Relaxed point defects in FeSi (Pm-3m)

Each is one defect in a periodic cell, named by the atoms that it adds and removes. Nearby atoms may have rearranged, and its site needn't be the most stable one. Unless it was free, the lattice is the bulk crystal's, which may come from another functional.

P in place of one Fe atom (Fe31PSi32), relaxed in PBEsol:
64
Lattice="5.4626 -5.4626 -5.4626 5.4626 5.4626 -5.4626 5.4626 5.4626 5.4626" pbc="T T T"
Si 9.559 1.365 -6.839
Fe 5.468 -0.056 -5.459
Fe 8.2 -0.004 -5.477
Fe 8.191 2.726 -5.466
Fe 10.913 2.736 -5.468
Fe 5.486 -2.82 -5.441
Si 6.838 -1.356 -4.089
Si 6.831 1.337 -4.097
Si 9.559 1.359 -4.115
Si 9.551 4.095 -4.099
Si 12.275 4.095 -4.104
Si 6.884 3.985 -4.043
Fe 5.486 5.485 -2.821
Fe 5.46 -2.714 -2.715
Fe 5.451 -0.004 -2.728
Fe 8.189 0 -2.739
Fe 5.461 2.726 -2.737
Fe 8.21 2.711 -2.718
Fe 10.924 2.727 -2.738
Fe 10.922 5.449 -2.728
Fe 8.213 5.458 -2.715
Fe 13.653 5.46 -2.737
Si 4.073 -1.353 -1.354
Si 6.818 -1.355 -1.356
Si 9.544 1.334 -1.384
Si 4.088 1.365 -1.369
Si 6.813 1.359 -1.369
Si 4.111 4.109 -1.393
Si 6.829 4.095 -1.377
Si 9.574 4.071 -1.354
Si 12.291 4.087 -1.369
Si 6.838 6.837 -1.357
Si 9.572 6.817 -1.356
Si 12.286 6.811 -1.369
Fe 5.468 5.466 -0.057
Fe 2.644 0.022 0.021
Fe 5.408 0.004 0.003
Fe 8.114 -0.001 -0.002
Fe 2.75 2.748 -0.005
Fe 5.46 2.736 -0.015
Fe 8.19 2.727 -0.004
Fe 8.2 5.449 -0.005
Fe 10.925 8.112 -0.002
Fe 8.189 8.187 0
P 0.21 0.208 0.207
Si 6.824 4.095 1.348
Si 6.83 6.829 1.336
Si 9.544 9.542 1.333
Si 4.108 1.374 1.373
Si 6.801 1.366 1.365
Si 9.449 1.42 1.419
Si 4.11 4.108 1.353
Si 9.559 4.087 1.364
Si 9.559 6.811 1.359
Si 1.523 1.521 1.521
Fe 5.463 5.461 2.649
Fe 5.465 2.725 2.724
Fe 8.176 2.746 2.745
Fe 8.191 5.46 2.725
Fe 8.21 8.208 2.711
Fe 2.787 2.785 2.784
Si 6.884 6.882 3.984
Si 6.798 4.08 4.079
Si 4.166 4.164 4.163

P in place of one Si atom (Fe32PSi31), relaxed in PBEsol:
64
Lattice="5.4626 -5.4626 -5.4626 5.4626 5.4626 -5.4626 5.4626 5.4626 5.4626" pbc="T T T"
Fe 8.199 0 -8.19
Si 6.832 -1.367 -6.823
Si 6.832 1.368 -6.827
Si 9.567 1.368 -6.83
Fe 5.464 0.001 -5.463
Fe 8.2 0.001 -5.463
Fe 5.464 2.735 -5.463
Fe 8.2 2.735 -5.463
Fe 10.927 2.736 -5.462
Fe 5.486 -2.748 -5.442
Si 4.104 -1.367 -4.096
Si 6.832 -1.332 -4.095
Si 4.101 1.368 -4.095
Si 6.832 1.368 -4.095
Si 9.563 1.368 -4.095
Si 4.104 4.103 -4.096
Si 6.832 4.068 -4.096
Si 9.56 4.103 -4.096
Si 12.295 4.099 -4.095
Fe 2.736 -2.727 -2.728
Fe 5.485 -2.748 -2.749
Fe 2.738 0 -2.729
Fe 5.464 0.001 -2.728
Fe 8.2 0.001 -2.727
Fe 2.738 2.736 -2.729
Fe 5.464 2.735 -2.728
Fe 8.2 2.735 -2.727
Fe 10.927 2.736 -2.729
Fe 5.486 5.484 -2.749
Fe 8.179 5.484 -2.749
Fe 10.928 5.462 -2.728
Si 1.37 -1.36 -1.361
Si 4.101 -1.363 -1.364
Si 6.832 -1.367 -1.368
Si 4.097 1.368 -1.361
Si 6.832 1.368 -1.364
Si 9.567 1.368 -1.361
Si 4.101 4.099 -1.364
Si 6.832 4.103 -1.368
Si 9.563 4.099 -1.364
Si 9.56 6.83 -1.368
Si 6.832 6.83 -1.333
Fe 0.023 0.021 0.02
Fe 2.716 0.021 0.02
Fe 5.465 0 -0.001
Fe 8.199 0 -0.001
Fe 2.716 2.714 0.02
Fe 5.465 2.736 -0.001
Fe 8.199 2.736 -0.001
Fe 5.464 5.462 0
Fe 8.2 5.462 0
Fe 8.2 8.198 0
P 1.37 1.368 1.367
Si 4.132 1.368 1.367
Si 6.832 1.368 1.367
Si 9.532 1.368 1.367
Si 4.097 4.096 1.367
Si 6.832 4.099 1.367
Si 6.832 6.83 1.367
Fe 2.716 2.714 2.713
Fe 5.465 2.736 2.735
Fe 5.464 5.462 2.734
Si 4.101 4.099 4.098
Si 6.832 6.83 4.067
